Relaxed structures: I4/mcm W5Si3(100) on Fm-3m CaO(100)

1 cell of W5Si3(100) on 4 of CaO(100), with [001] along [001]; the film is strained by −0.1% and −2.7% in the plane and +1.1% along its normal. The learned potential PET-MAD placed the film on the substrate, for up to three pairs of terminations. DFT then relaxed up to 6 Å on each side of the interface, with the rest of the substrate held and the rest of the film rigid, and the same atoms of each slab alone.

The interface (32 Ca, 32 O, 18 Si and 30 W atoms), relaxed in r2SCAN+rVV10:
112
Lattice="3.3892 3.3892 0 -6.7783 6.7783 0 0 0 48" pbc="T T F"
O -0.001 3.386 7.42
Ca -1.694 5.081 7.39
Ca 1.696 5.081 7.39
O -3.39 6.775 7.42
O -0.001 6.775 7.42
Ca -5.083 8.47 7.39
Ca -1.694 8.47 7.39
O -3.39 10.165 7.42
O 1.694 1.694 9.765
Ca -3.388 3.388 9.755
Ca 0.001 3.388 9.755
O -1.695 5.084 9.765
O 1.694 5.084 9.765
Ca -6.778 6.777 9.755
Ca -3.389 6.777 9.755
O -1.695 8.473 9.765
O 0 0 12.147
Ca -1.695 1.695 12.147
Ca 1.695 1.695 12.147
O -3.389 3.389 12.147
O 0 3.389 12.147
Ca -5.084 5.084 12.147
Ca -1.695 5.084 12.147
O -3.389 6.778 12.147
Ca 0 0 14.544
O -1.695 1.695 14.544
O 1.695 1.695 14.544
Ca -3.389 3.389 14.544
Ca 0 3.389 14.544
O -5.084 5.084 14.544
O -1.695 5.084 14.544
Ca -3.389 6.778 14.544
O 0 0 16.94
Ca -1.695 1.695 16.94
Ca 1.695 1.695 16.94
O -3.389 3.389 16.94
O 0 3.389 16.94
Ca -5.084 5.084 16.94
Ca -1.695 5.084 16.94
O -3.389 6.778 16.94
Ca 0 0 19.337
O -1.695 1.695 19.337
O 1.695 1.695 19.337
Ca -3.389 3.389 19.337
Ca 0 3.389 19.337
O -5.084 5.084 19.337
O -1.695 5.084 19.337
Ca -3.389 6.778 19.337
Ca -1.733 1.734 21.733
Ca 1.677 1.712 21.704
O -3.413 3.413 21.73
O 0.024 3.365 21.73
Ca -1.656 5.045 21.733
Ca -5.066 5.066 21.705
O -6.768 6.768 21.716
O -3.399 6.788 21.716
Ca -0.118 0.119 24.009
O -1.726 1.726 24.009
O -1.663 5.052 24.008
Ca -3.27 6.66 24.01
O -5.091 5.092 24.16
O -5.076 8.466 24.16
Ca -3.33 3.33 24.323
Ca -0.059 3.449 24.323
W -5.411 5.411 26.175
W -4.756 8.147 26.175
Si -0.359 0.36 26.995
Si -3.03 6.42 26.996
W 0.731 2.659 27.963
W -4.119 4.12 27.964
Si -1.694 3.389 28.384
Si 0.001 5.084 28.386
W -5.083 6.778 28.713
W -3.388 8.473 28.712
W -1.044 1.045 29.359
W -2.344 5.734 29.36
Si 1.389 2.001 30.31
Si -4.777 4.778 30.312
W -3.028 3.03 30.758
W -0.36 3.749 30.757
W -6.462 6.463 31.327
W -3.704 7.095 31.327
Si 1.978 4.797 31.858
Si -1.978 5.369 31.858
W 1.025 2.364 32.749
W -4.411 4.418 32.753
W -1.695 3.386 33.489
W -0.003 5.082 33.492
Si -5.085 6.78 33.491
Si -3.389 8.473 33.49
W -0.67 0.67 34.231
W -2.719 6.111 34.228
Si 0.294 3.09 35.121
Si -3.684 3.687 35.119
W -5.411 5.415 35.636
W -4.752 8.145 35.639
W -2.073 2.074 36.231
W -1.316 4.707 36.23
Si -0.314 0.313 36.647
Si -3.075 6.462 36.645
W 0.651 2.74 37.605
W -4.036 4.038 37.6
W -5.083 6.779 38.258
W -3.386 8.472 38.255
Si -1.695 3.388 38.625
Si -0.001 5.082 38.624
W 2.414 4.362 38.984
W -2.412 5.803 38.982
Si 1.265 2.126 40.02
Si -4.649 4.651 40.011
W -6.371 6.378 40.666
W -3.782 7.182 40.665

The strained slab of I4/mcm W5Si3(100) alone (18 Si and 30 W atoms), relaxed in r2SCAN+rVV10:
48
Lattice="3.3892 3.3892 0 -6.7783 6.7783 0 0 0 28" pbc="T T F"
W -4.726 8.113 6.837
W -2.055 8.831 6.837
Si 2.957 3.819 7.362
Si -2.96 6.347 7.362
W 0.7 2.687 8.511
W -0.703 7.48 8.511
Si -1.696 3.389 8.892
Si -0.001 5.083 8.893
W -5.085 6.778 9.185
W -3.39 8.472 9.185
W 2.36 4.416 9.876
W -2.364 5.751 9.876
Si 1.392 1.995 10.821
Si -1.394 8.171 10.822
W -0.368 3.754 11.267
W 0.365 6.412 11.268
W -3.709 7.097 11.833
W -3.072 9.848 11.832
Si 1.978 4.794 12.372
Si -1.983 5.371 12.372
W 1.023 2.363 13.259
W -4.413 4.417 13.263
W -1.697 3.386 13.999
W -0.005 5.081 14.002
Si -5.087 6.779 14.001
Si -3.392 8.473 14
W 2.717 4.059 14.741
W -2.721 6.11 14.738
Si 0.291 3.089 15.631
Si -3.686 3.686 15.629
W -5.414 5.415 16.147
W -4.754 8.144 16.149
W -1.318 4.706 16.74
W 1.314 5.462 16.741
Si 3.073 3.702 17.158
Si -3.078 6.461 17.156
W 0.648 2.74 18.115
W -0.649 7.426 18.111
W -5.085 6.778 18.769
W -3.388 8.471 18.765
Si -1.698 3.387 19.135
Si -0.004 5.082 19.134
W 2.412 4.361 19.494
W -2.414 5.802 19.492
Si 1.262 2.125 20.53
Si -1.262 8.04 20.521
W -6.373 6.377 21.176
W -3.785 7.181 21.175
